Relaxed structures: amorphous C56H44 at 1.827 g/cm³

A learned potential made each cell by melting and quenching, and DFT then relaxed it at 0 K.

A cell of the glass, at a fixed density (C81H64), relaxed in r2SCAN+rVV10:
145
Lattice="9.8059 0 0 0 9.8059 0 0 0 9.8059" pbc="T T T"
C 4.384 3.441 0.03
H 9.783 5.583 0.15
C 1.903 8.296 0.089
H 0.559 3.922 0.222
H 2.913 8.638 0.284
H 1.107 0.522 0.451
H 2.054 1.831 0.548
H 7.606 2.345 0.496
H 4.762 4.369 0.462
C 9.524 4.569 0.462
C 6.635 2.807 0.647
C 6.141 8.026 0.611
C 7.282 8.853 0.698
C 3.039 1.445 0.798
H 6.796 3.853 0.92
H 1.629 7.661 0.95
H 1.914 5.308 1.126
H 9.02 1.206 1.211
C 3.863 2.608 1.176
H 0.48 2.379 1.309
C 4.289 6.786 1.282
H 6.191 2.309 1.502
H 7.589 6.024 1.472
C 5.439 7.493 1.728
H 2.39 9.365 1.675
H 9.37 7.483 1.839
C 7.684 9.463 1.83
C 2.993 0.415 1.892
C 9.114 4.579 1.868
H 4.017 0.042 2.047
C 8.871 0.441 1.966
C 2.342 5.448 2.104
H 1.704 3.182 2.225
C 0.755 2.654 2.326
C 8.226 5.712 2.307
C 3.491 6.144 2.305
C 4.018 2.851 2.498
C 9.131 6.901 2.737
H 7.078 9.415 2.718
H 4.565 3.734 2.815
C 9.55 3.664 2.797
C 9.767 0.334 2.957
H 6.903 4.241 3.011
H 1.839 5.008 2.956
H 0.28 6.448 3.037
C 5.821 7.516 3.015
H 1.595 7.958 3.056
C 2.475 0.926 3.198
C 0.981 1.408 3.159
H 6.3 1.587 3.172
H 6.777 7.911 3.285
C 7.381 5.14 3.41
C 3.318 2.122 3.539
H 6.594 5.781 3.738
C 3.954 6.225 3.681
H 5.494 9.442 3.784
C 8.806 7.861 3.857
H 3.485 8.991 3.945
C 5.069 6.909 4.046
C 1.449 8.47 4.011
C 9.801 9.044 4.003
C 6.438 2.046 4.148
H 5.994 3.033 4.126
C 2.553 9.521 4.144
H 0.81 1.718 4.195
C 9.243 3.842 4.168
H 7.52 2.182 4.285
H 3.346 5.709 4.412
C 8.259 4.774 4.556
C 3.122 2.729 4.734
C 5.65 9.619 4.841
H 9.771 3.255 4.89
H 3.624 3.68 4.868
H 1.198 6.48 4.909
C 8.084 7.734 5.019
C 1.603 7.468 5.148
H 2.626 0.003 5.183
C 5.871 1.18 5.213
H 8.958 0.78 5.33
C 5.623 7.116 5.415
H 2.651 7.348 5.429
C 9.484 9.624 5.406
C 2.11 2.336 5.637
H 1.791 1.318 5.707
C 8.041 5.448 5.733
C 7.163 6.737 5.75
C 5.628 8.625 5.753
H 6 3.618 5.927
H 1.081 7.811 6.038
C 8.588 8.619 6.019
H 0.573 9.802 5.997
H 2.964 4.679 6.089
H 4.993 6.601 6.149
C 1.379 3.279 6.328
C 1.948 4.517 6.429
C 5.551 1.602 6.453
H 3.264 0.025 6.641
C 5.54 3.075 6.757
H 4.518 3.449 6.822
H 7.597 2.087 7.079
C 0.177 2.94 7.104
C 8.737 5.204 7.112
C 5.632 8.979 7.156
C 8.856 3.713 7.292
C 7.243 7.117 7.293
C 8.397 8.086 7.258
C 5.123 0.602 7.535
C 3.609 0.478 7.565
C 1.584 5.206 7.563
H 5.519 5.397 7.593
H 3.125 1.442 7.689
C 0.33 5.815 7.655
C 0.311 1.674 7.753
C 7.714 2.92 7.782
H 2.274 8.132 7.828
H 8.218 0.67 7.947
H 1.349 1.387 7.889
C 6.017 7.916 7.93
H 3.293 3.244 7.952
C 6.321 3.465 8.024
C 7.599 5.819 8.016
C 9.255 0.745 8.221
C 6.315 4.982 8.22
C 9.478 8.124 8.205
C 0.54 7.041 8.291
H 3.326 9.622 8.377
C 2.736 5.226 8.514
H 8.088 2.43 8.686
C 1.978 7.468 8.653
C 0.063 9.37 8.75
H 6.71 0.867 8.942
C 5.662 1.156 8.898
C 3.2 3.809 8.873
C 3.084 6.454 8.9
H 8.004 6.071 8.995
C 5.692 2.705 9.244
H 6 5.213 9.235
H 2.285 3.384 9.306
C 5.475 7.635 9.27
H 8.696 4.263 9.628
H 7.854 8.99 9.6
H 5.219 0.605 9.728
H 3.394 1.011 9.683
C 4.26 6.887 9.691
C 1.011 9.43 9.693

A cell of the glass, at a fixed density (C82H64), relaxed in r2SCAN+rVV10:
146
Lattice="9.8436 0 0 0 9.8436 0 0 0 9.8436" pbc="T T T"
C 1.641 4.654 0.026
C 9.223 1.258 0.087
H 3.77 2.033 0.066
C 2.997 9.002 0.117
C 5.861 3.875 0.191
C 3.1 4.772 0.193
H 5.283 7.641 0.238
C 8.763 9.726 0.29
H 6.674 3.164 0.387
H 5.83 9.313 0.418
C 8.079 6.957 0.564
C 7.387 5.741 0.833
H 1.367 6.933 0.806
C 0.508 1.726 0.926
C 5.28 8.501 0.904
C 1.699 1.049 1.011
H 1.109 4.851 0.951
H 4.657 1.046 1.267
C 3.68 4.457 1.342
C 3.882 8.955 1.269
C 8.913 7.617 1.446
H 7.821 2.715 1.524
C 5.056 3.934 1.48
C 8.987 9.015 1.482
H 0.334 2.574 1.582
H 4.934 2.904 1.828
H 7.442 5.298 1.82
C 1.373 7.243 1.845
C 4.012 0.459 1.936
H 7.25 1.074 1.871
H 1.631 8.291 1.884
H 9.277 5.049 1.952
H 3.509 8.231 2.004
C 2.697 1.208 2.075
H 3.031 4.31 2.199
H 6.909 7.811 2.162
C 5.869 8.087 2.204
C 7.496 2.037 2.313
H 5.643 4.426 2.266
H 2.12 6.642 2.364
C 9.819 7.067 2.482
H 5.325 7.167 2.463
H 6.59 2.456 2.745
C 9.65 5.598 2.819
C 9.325 9.384 2.857
C 2.546 2.058 3.093
H 0.775 5.148 3.061
C 4.776 0.236 3.21
H 1.629 2.624 3.234
C 8.562 1.96 3.347
C 5.702 9.072 3.299
C 9.674 8.185 3.501
C 9.278 0.759 3.603
H 4.336 3.076 3.572
H 4.226 5.598 3.729
H 6.071 6.605 3.907
C 3.681 2.319 4.008
C 8.738 5.529 4.021
H 8.097 6.41 3.976
H 2.293 7.48 4.037
C 8.771 3.093 4.116
H 2.685 4.828 4.117
C 7.933 4.302 4.175
H 3.997 7.829 4.227
C 4.428 1.06 4.295
C 3.607 5.223 4.55
C 6.418 8.65 4.49
H 6.351 2.231 4.609
C 6.449 7.275 4.66
C 3.084 7.595 4.768
C 0.061 0.723 4.885
H 3.327 2.736 4.935
C 0.12 8.131 4.853
H 4.149 4.418 5.028
C 6.867 4.249 5.099
C 9.769 3.149 5.168
C 9.692 5.685 5.163
H 7.175 0.665 5.304
C 6.224 3.017 5.335
H 2.833 8.475 5.357
C 3.325 6.312 5.546
C 0.343 6.889 5.529
C 0.362 9.345 5.469
C 7.004 9.457 5.49
C 4.581 0.678 5.592
C 0.308 1.906 5.616
C 0.417 4.444 5.683
H 4.655 9.471 5.827
C 6.754 6.697 5.878
C 6.595 5.293 6.068
H 4.247 6.452 6.102
H 2.35 2.599 6.291
C 1.583 4.572 6.388
H 2.659 0.345 6.541
C 5.458 2.763 6.472
H 0.753 9.371 6.465
C 4.674 1.6 6.64
H 0.785 1.776 6.57
C 2.239 5.901 6.627
C 7.318 8.924 6.716
C 1.193 6.956 6.751
H 1.703 7.912 6.78
C 2.348 3.466 6.938
C 7.055 7.553 6.944
H 3.857 8.382 7.018
H 7.576 1.856 7.111
H 3.367 3.787 7.135
C 6.224 4.884 7.352
H 9.063 9.805 7.39
C 2.771 0.645 7.58
C 5.623 3.628 7.582
H 2.778 5.81 7.574
H 9.364 7.689 7.722
C 3.908 1.396 7.83
H 4.749 7.087 7.793
C 8.039 9.71 7.777
H 1.949 3.114 7.893
H 9.502 5.96 7.91
C 0.225 6.893 7.905
C 7.612 1.295 8.043
H 8.189 3.827 7.996
C 4.276 8.048 7.96
H 0.035 3.434 8.065
H 1.059 9.327 8.068
C 7.102 6.993 8.233
H 5.04 8.767 8.25
C 1.612 0.347 8.438
H 0.902 1.176 8.395
C 6.57 5.724 8.448
H 6.603 1.299 8.481
H 2.248 7.697 8.513
C 8.947 3.378 8.633
C 5.186 3.214 8.857
H 0.642 7.061 8.896
C 8.604 1.971 8.952
C 4.286 2.171 8.976
C 3.182 7.893 9.003
H 3.697 4.892 9.138
H 1.224 5.249 9.069
C 8.154 9.024 9.094
C 7.716 7.709 9.27
H 9.076 3.994 9.525
H 1.438 3.606 9.633
H 3.399 7.009 9.612
C 6.562 5.175 9.747
C 2.061 0.111 9.823

A cell of the glass, at a fixed density (C81H64), relaxed in r2SCAN+rVV10:
145
Lattice="9.8059 0 0 0 9.8059 0 0 0 9.8059" pbc="T T T"
C 2.994 2.892 0.137
H 8.772 4.349 0.106
C 4.747 4.495 0.292
H 8.486 7.597 0.331
H 1.161 7.963 0.347
H 8.482 1.538 0.428
C 1.684 2.533 0.386
C 7.72 4.248 0.352
H 5.028 5.516 0.471
C 9.158 6.798 0.669
H 7.622 3.271 0.827
C 3.529 4.058 0.803
C 9.45 1.404 0.906
H 6.665 6.059 0.885
H 2.758 9.611 0.98
C 0.697 7.301 1.075
C 3.737 7.717 1.079
H 1.362 6.462 1.245
H 8.93 9.152 1.25
C 1.075 3.189 1.442
C 7.314 5.32 1.352
C 5.818 9.724 1.415
H 6.599 0.657 1.639
H 6.99 7.962 1.587
C 3.057 8.791 1.629
C 9.455 0.161 1.751
H 4.895 0.35 1.787
C 9.732 2.525 1.821
C 2.848 4.741 1.823
C 8.534 6.045 1.816
H 0.686 9.636 1.849
H 0.643 7.806 2.027
C 4.327 6.875 2.117
C 1.653 4.181 2.238
H 6.755 4.904 2.188
H 9.256 5.336 2.199
C 6.258 8.48 2.218
H 8.302 6.717 2.646
H 7.062 2.818 2.743
C 3.436 5.818 2.711
C 5.372 7.39 2.805
H 5.02 4.532 2.927
H 4.013 1.375 3.023
H 5.353 2.777 3.007
C 2.693 8.89 2.965
H 6.841 8.895 3.033
C 8.905 0.314 3.12
C 9.241 2.662 3.074
H 2.266 0.035 3.238
C 0.979 4.531 3.428
C 6.3 2.808 3.522
C 4.33 4.984 3.632
C 2.399 6.497 3.582
C 8.652 1.504 3.682
H 8.606 8.05 3.699
H 0.37 8.682 3.737
C 9.681 3.774 3.849
C 2.472 7.865 3.93
C 9.152 8.956 3.98
C 4.173 1.29 4.102
H 6.4 3.756 4.053
H 3.739 4.186 4.075
C 1.355 5.723 4.095
H 1.123 1.056 4.248
C 5.645 6.93 4.176
C 6.498 1.633 4.423
H 3.403 0.664 4.501
C 5.507 0.733 4.534
H 4.031 2.279 4.533
C 5.091 5.772 4.628
H 7.231 8.215 4.65
H 1.934 2.51 4.828
H 4.4 8.822 4.869
C 7.904 1.623 4.974
C 9.013 4.097 5.047
C 1.351 1.639 5.131
C 0.481 6.213 5.093
C 6.3 7.913 5.096
C 1.848 8.232 5.174
C 5.372 9.175 5.201
C 9.013 9.214 5.444
H 0.418 2.008 5.538
C 9.271 5.352 5.575
C 8.158 3.025 5.707
C 0.799 7.469 5.66
C 8.235 0.459 5.898
H 3.649 3.842 5.887
H 7.179 3.437 5.962
C 5.229 5.26 5.988
C 2.327 9.305 6.112
C 2.069 0.878 6.169
H 7.211 5.309 6.165
H 5.221 9.335 6.265
H 3.052 6.761 6.387
C 9.643 8.339 6.355
C 4.455 4.273 6.466
H 8.782 5.703 6.468
C 6.656 7.31 6.468
H 7.716 7.463 6.63
H 8.633 2.792 6.667
H 1.988 5.326 6.713
C 6.419 5.809 6.713
H 4.606 7.346 6.917
H 5.781 0.812 7.008
C 3.545 7.363 7.132
C 3.128 8.786 7.115
C 7.839 0.441 7.245
C 2.556 1.636 7.222
H 2.334 2.695 7.243
H 6.659 2.222 7.288
H 6.185 7.881 7.277
H 0.513 3.47 7.378
H 4.558 3.914 7.478
C 6.603 1.187 7.61
C 1.7 5.218 7.748
C 9.492 8.531 7.711
H 9.417 4.85 7.947
C 0.563 4.326 8.049
C 8.533 9.438 8.141
C 3.717 9.577 8.118
C 3.366 1.115 8.218
H 7.339 3.536 8.191
C 6.681 5.603 8.222
H 7.61 6.161 8.405
H 0.268 7.94 8.405
C 3.347 6.876 8.517
H 0.416 1.681 8.669
C 2.347 5.887 8.723
H 5.917 6.177 8.752
C 6.86 4.217 8.893
C 6.182 1.167 9.06
H 0.623 3.978 9.073
C 4.558 8.916 9.068
C 3.863 2.051 9.219
H 8.319 9.514 9.195
C 5.216 2.282 9.286
C 5.577 3.648 9.418
H 6.583 8.908 9.425
C 3.992 7.652 9.457
H 1.278 0.479 9.566
H 7.061 1.449 9.641
H 9.266 6.147 9.603
C 0.784 1.449 9.673
H 2.048 5.678 9.731
C 5.76 9.594 9.686

A cell of the glass, at a fixed density (C82H64), relaxed in r2SCAN+rVV10:
146
Lattice="9.8436 0 0 0 9.8436 0 0 0 9.8436" pbc="T T T"
C 1.052 3.618 0.045
C 3.438 4.032 0.015
H 7.738 7.016 0.021
C 0.782 2.281 0.178
C 6.983 4.646 0.314
H 7.311 8.678 0.283
C 2.181 4.383 0.435
C 4.408 6.279 0.411
C 8.13 7.963 0.409
H 4.192 8.858 0.487
C 7.534 1.587 0.648
C 1.415 1.109 0.73
C 3.797 1.854 0.848
C 1.945 5.776 0.847
H 6.679 2.201 0.873
C 0.545 0.064 1.042
H 9.333 0.241 0.957
H 5.278 6.556 1.007
H 7.366 0.617 1.134
C 2.756 0.931 1.13
H 8.399 2.046 1.132
H 9.302 5.439 1.279
C 3.228 6.282 1.483
C 6.748 5.074 1.553
H 1.186 5.81 1.619
H 5.333 2.968 1.663
C 0.923 8.756 1.703
C 4.754 2.077 1.802
C 8.492 7.776 1.838
H 5.715 5.088 1.869
H 6.545 7.187 1.895
C 3.134 9.666 1.881
C 2.281 8.596 2.03
H 5.228 9.131 1.964
H 3.556 5.438 2.102
H 9.099 4.002 2.273
C 9.051 5.095 2.274
C 9.721 7.972 2.34
C 2.846 7.341 2.512
C 7.651 5.53 2.623
C 7.392 7.115 2.595
C 4.461 9.643 2.566
H 6.896 3.132 2.66
C 4.974 1.167 2.902
H 0.726 2.062 2.956
H 9.791 5.466 2.98
H 0.16 0.427 3.129
H 5.421 3.867 3.24
H 2.655 3.154 3.346
H 0.105 7.628 3.347
H 4.35 9.027 3.45
H 2.49 0.836 3.544
C 6.427 3.576 3.543
C 0.468 1.294 3.695
H 8.279 1.71 3.659
C 6.735 7.84 3.735
C 2.852 7.126 3.844
H 7.821 9.611 3.826
C 7.228 4.795 3.909
H 4.152 5.395 3.873
H 5.803 7.352 4.018
C 5.641 1.318 4.115
H 1.452 4.928 4.128
C 6.936 9.087 4.167
C 1.809 0.905 4.39
C 9.063 1.755 4.417
C 2.838 3.3 4.419
H 3.928 3.347 4.517
H 6.611 5.457 4.536
C 3.375 5.834 4.507
C 6.286 2.521 4.551
C 8.382 4.4 4.766
C 2.294 4.733 4.802
C 2.532 8.144 4.932
C 5.922 0.077 4.966
C 9.13 3.117 5.041
H 9.024 5.239 5.01
H 5.011 9.313 5.028
C 1.87 9.419 5.139
H 8.761 1.031 5.183
C 2.414 2.062 5.192
H 8.918 7.14 5.225
H 4.902 6.934 5.278
H 9.484 8.783 5.294
H 0.277 3.305 5.428
C 4.038 6.459 5.747
C 6.869 2.665 5.778
C 9.026 7.998 5.888
C 7.992 3.614 5.969
C 3.172 7.623 6.048
H 6.245 7.637 6.147
H 8.022 8.328 6.142
H 4.584 3.042 6.209
C 1.799 4.899 6.228
H 0.459 0.461 6.347
C 6.212 0.428 6.431
H 0.786 4.554 6.371
C 2.83 1.874 6.471
H 1.792 5.954 6.505
H 7.731 6.169 6.498
C 1.343 9.683 6.532
H 5.533 5.132 6.604
C 6.636 1.673 6.788
C 3.958 2.61 6.979
H 2.407 4.359 6.95
C 4.705 5.758 6.958
H 3.218 8.124 7.001
C 9.789 7.695 7.134
C 5.822 7.916 7.101
C 8.434 4.301 7.206
C 8.392 5.692 7.204
C 2.292 0.758 7.293
H 8.781 0.821 7.342
C 0.961 8.533 7.418
C 5.803 9.268 7.415
H 4.029 5.117 7.511
H 3.103 0.186 7.75
C 9.412 6.437 7.807
C 5.165 6.911 7.82
H 9.506 2.632 7.91
H 1.702 1.153 8.124
C 9.297 3.677 8.06
C 6.778 2.127 8.199
C 4.44 2.691 8.231
H 8.048 9.346 8.203
C 8.529 0.469 8.34
H 1.542 8.469 8.323
C 5.777 3.126 8.585
C 5.181 9.584 8.627
C 0.34 5.789 8.794
H 2.262 6.665 8.767
H 9.454 0.277 8.87
H 5.056 0.757 8.945
C 7.621 1.451 9.008
C 0.188 4.402 8.993
H 2.603 2.316 9.054
C 4.655 7.239 9.09
C 3.561 2.626 9.427
C 5.814 4.219 9.427
C 4.675 8.588 9.42
C 1.436 6.527 9.484
H 9.67 2.028 9.611
H 8.968 8.258 9.637
H 7.974 4.502 9.762
C 4.555 4.841 9.821
H 1.105 7.521 9.773

A cell of the glass, at a fixed density (C81H64), relaxed in r2SCAN+rVV10:
145
Lattice="9.8059 0 0 0 9.8059 0 0 0 9.8059" pbc="T T T"
H 6.723 5.675 0.034
C 1.894 6.874 0.077
H 6.494 7.581 0.126
H 4.122 0.976 0.337
C 2.451 5.648 0.375
C 5.721 8.216 0.559
C 9.001 9.112 0.683
C 0.492 9.482 0.687
H 6.375 1.751 0.837
H 1.436 7.461 0.85
H 8.268 4.873 0.86
C 6.527 9.478 0.894
C 1.543 1.688 0.952
H 0.616 2.258 1.094
C 7.844 3.903 1.12
H 2.97 8.822 1.226
C 4.445 1.273 1.332
H 2.336 2.329 1.312
H 0.2 5.413 1.344
H 4.351 2.36 1.41
H 4.001 7.184 1.373
C 5.941 0.985 1.474
H 6.861 4.12 1.56
C 2.217 4.968 1.608
H 5.487 6.344 1.646
C 5.041 7.345 1.641
C 1.346 0.372 1.728
H 9.308 6.915 1.682
C 7.848 9.212 1.682
H 4.212 4.181 1.822
H 8.477 3.474 1.893
H 8.571 1.413 1.993
C 0.911 4.99 2.026
C 2.691 9.367 2.123
C 3.206 4.193 2.228
C 3.644 0.648 2.386
C 8.501 6.901 2.384
H 0.848 7.665 2.378
C 7.661 7.948 2.473
C 7.993 0.672 2.55
H 0.848 0.648 2.651
C 6.601 1.201 2.827
H 5.111 9.015 2.928
C 5.143 7.931 3.038
H 6.603 2.254 3.128
C 2.865 3.497 3.349
C 0.539 4.558 3.28
C 2.593 8.371 3.302
C 8.25 5.889 3.409
C 1.247 7.748 3.373
H 8.516 0.456 3.453
C 6.588 7.636 3.517
H 6.134 0.643 3.642
H 0.157 9.549 3.635
C 3.659 1.163 3.677
C 6.94 6.206 3.834
H 1.291 6.735 3.762
C 9.141 4.886 3.914
C 3.884 7.606 3.868
C 3.534 2.48 4.069
C 1.602 3.845 4.061
C 6.042 5.212 4.142
H 6.464 4.213 4.206
H 9.12 8.212 4.21
C 0.321 8.628 4.181
H 1.179 2.899 4.437
C 4.697 5.261 4.366
C 3.716 6.265 4.426
H 6.783 8.251 4.41
H 9.232 1.553 4.598
C 3.147 8.721 4.638
C 3.818 0.179 4.711
H 4.372 4.326 4.757
H 9.396 3.255 5.185
C 2.597 5.97 5.188
H 0.085 6.684 5.173
H 8.038 0.419 5.26
C 9.162 4.308 5.314
C 1.96 4.604 5.386
C 8.882 1.064 5.508
C 0.81 9.004 5.499
C 3.334 2.473 5.572
C 4.737 0.517 5.712
H 8.274 7.961 5.655
H 2.483 1.778 5.76
H 7.197 3.62 5.863
H 5.382 8.301 5.912
C 2.132 8.449 5.887
C 4.583 1.842 6.129
C 2.987 3.79 6.119
C 0.598 4.875 6.074
C 0.475 6.384 6.138
C 0.194 0.331 6.195
H 8.497 1.832 6.173
C 7.947 4.331 6.206
C 1.971 6.904 6.158
C 5.601 9.316 6.234
H 7.469 5.303 6.3
H 0.982 1.061 6.416
C 8.289 7.677 6.693
H 2.613 0.435 7.009
C 5.31 2.506 7.102
H 0.599 4.431 7.067
C 3.721 4.355 7.098
C 9.303 6.837 7.13
C 6.624 9.448 7.127
H 9.664 0.025 7.201
H 8.259 4.01 7.198
C 2.59 9.168 7.159
H 3.614 8.863 7.357
H 1.399 2.555 7.459
C 7.407 8.299 7.519
C 4.926 3.755 7.571
C 2.449 6.565 7.559
C 7.029 0.83 7.818
C 6.46 2.053 7.836
C 3.133 5.408 7.906
H 9.695 2.141 8.283
C 1.756 8.79 8.347
H 7.918 0.704 8.429
C 0.938 2.399 8.433
C 5.882 4.218 8.548
H 8.183 5.694 8.486
C 9.159 6.194 8.464
H 4.73 7.802 8.471
C 1.943 7.375 8.601
H 7.478 8.098 8.575
H 0.126 5.458 8.675
C 6.817 3.116 8.772
H 5.275 6.213 8.848
H 5.004 9.501 8.766
H 2.745 1.416 8.963
H 0.977 3.359 8.958
C 5.97 5.441 9.111
C 3.148 4.98 9.224
C 1.251 9.699 9.215
C 1.692 1.355 9.262
H 9.151 6.908 9.292
C 4.75 8.563 9.25
H 3.587 4.023 9.465
H 8.683 8.788 9.506
H 3.735 8.656 9.61
H 6.846 9.774 9.706
H 8.323 2.093 9.789
C 7.723 2.999 9.761

A cell of the glass, at a fixed density (C82H64), relaxed in r2SCAN+rVV10:
146
Lattice="9.8436 0 0 0 9.8436 0 0 0 9.8436" pbc="T T T"
H 5.342 5.776 0.077
H 1.579 7.651 0.082
C 5.599 4.734 0.274
H 8.039 8.404 0.448
C 3.093 9.54 0.378
C 3.938 0.933 0.516
H 6.32 9.352 0.501
C 5.47 8.705 0.708
C 9.06 4.302 0.798
C 8.588 5.652 0.835
H 2.099 9.577 0.8
H 9.409 9.38 0.892
C 3.593 3.388 0.967
H 8.18 1.785 1.058
H 0.075 1.749 1.266
C 3.394 2.058 1.286
C 8.594 8.776 1.288
C 4.311 9.502 1.261
H 4.206 6.147 1.353
H 5.797 7.929 1.409
C 6.022 4.53 1.716
C 3.239 5.802 1.678
C 8.991 2.05 1.753
H 6.57 3.597 1.81
C 2.985 4.382 1.78
H 7.955 9.465 1.849
C 9 3.521 1.991
C 2.325 6.71 2.006
H 2.542 7.762 1.978
H 0.76 0.015 2.111
H 6.677 5.327 2.057
C 8.84 6.351 2.096
H 6.453 1.576 2.198
H 1.321 6.409 2.244
C 9.066 7.724 2.218
H 5.188 4.483 2.411
C 2.693 1.692 2.472
H 8.876 1.468 2.659
H 4.852 2.031 2.721
C 2.095 3.987 2.787
C 4.167 9.52 2.793
C 0.873 9.284 3.012
H 6.265 9.349 2.977
C 2.964 0.484 3.122
C 5.775 1.582 3.058
C 1.901 2.673 3.097
H 3.973 8.495 3.109
C 8.831 4.163 3.228
C 9.134 5.551 3.247
H 5.262 6.647 3.165
C 0.081 8.169 3.259
H 1.627 4.747 3.394
C 5.496 0.128 3.456
C 1.954 9.581 3.812
H 1.265 2.397 3.918
C 6.296 2.51 4.085
C 5.239 6.844 4.239
H 0.277 0.715 4.33
H 6.924 5.506 4.334
C 7.626 2.395 4.402
H 4.381 3.365 4.384
C 9.754 6.057 4.408
H 3.115 6.858 4.426
C 0.449 7.358 4.362
H 5.222 7.914 4.378
C 8.527 3.561 4.514
H 3.787 5.277 4.588
C 8.124 1.086 4.738
C 5.373 3.372 4.849
H 5.723 4.393 4.844
H 7.286 7.122 4.784
C 3.955 6.326 4.856
C 6.513 6.352 4.891
C 5.865 9.828 4.919
C 7.318 0.056 5.129
C 9.534 1.11 5.146
C 2.095 8.973 5.08
H 0.003 2.137 5.195
C 1.353 7.818 5.34
C 0.124 5.224 5.522
H 1.706 2.556 5.614
C 9.184 4.063 5.637
C 5.264 9.727 6.145
C 2.637 9.797 6.172
H 4.459 2.171 6.345
H 3.557 4.273 6.344
C 6.412 5.942 6.345
C 3.983 6.431 6.345
H 7.491 8.131 6.332
C 0.07 0.409 6.378
H 7.205 2.591 6.369
C 5.167 2.993 6.381
H 8.394 6.405 6.447
C 7.647 9.206 6.404
C 3.903 0.135 6.611
C 1.018 5.592 6.588
C 1.537 7.043 6.623
C 1.728 2.262 6.664
C 1.475 0.758 6.86
H 2.759 2.412 6.93
C 9.042 9.413 6.946
H 8.757 2.491 7.049
C 9.243 3.461 7.011
C 4.427 4.176 7.01
C 5.086 5.615 6.987
C 7.561 6.011 7.022
C 6.427 2.566 7.116
C 2.956 6.803 7.102
C 6.379 9.709 7.214
C 0.857 3.237 7.48
C 1.477 4.636 7.47
H 3.939 0.692 7.554
H 6.686 3.349 7.831
H 1.747 8.692 7.84
H 1.55 0.591 7.942
C 6.58 1.241 7.893
C 1.033 7.877 7.86
H 5.199 5.917 8.026
C 9.499 8.499 8.031
H 6.135 8.978 7.994
C 8.783 4.286 8.221
H 8.75 7.737 8.205
H 7.6 1.246 8.31
H 3.277 2.944 8.312
C 8.031 5.464 8.292
C 3.733 3.934 8.376
C 2.52 4.89 8.523
C 2.783 6.399 8.554
H 5.948 1.269 8.779
H 0.13 1.723 8.855
C 0.541 2.739 8.936
C 1.47 7.043 9.032
H 9.572 9.058 8.968
H 3.631 6.655 9.189
H 0.737 6.273 9.271
H 3.182 9.003 9.285
C 9.341 3.746 9.364
H 4.533 1.165 9.495
H 5.124 2.839 9.508
H 6.452 4.53 9.483
H 2.059 4.639 9.486
C 8.014 6.156 9.504
H 7.441 7.07 9.523
H 1.404 2.695 9.608
H 5.19 8.211 9.616
C 4.532 3.739 9.684
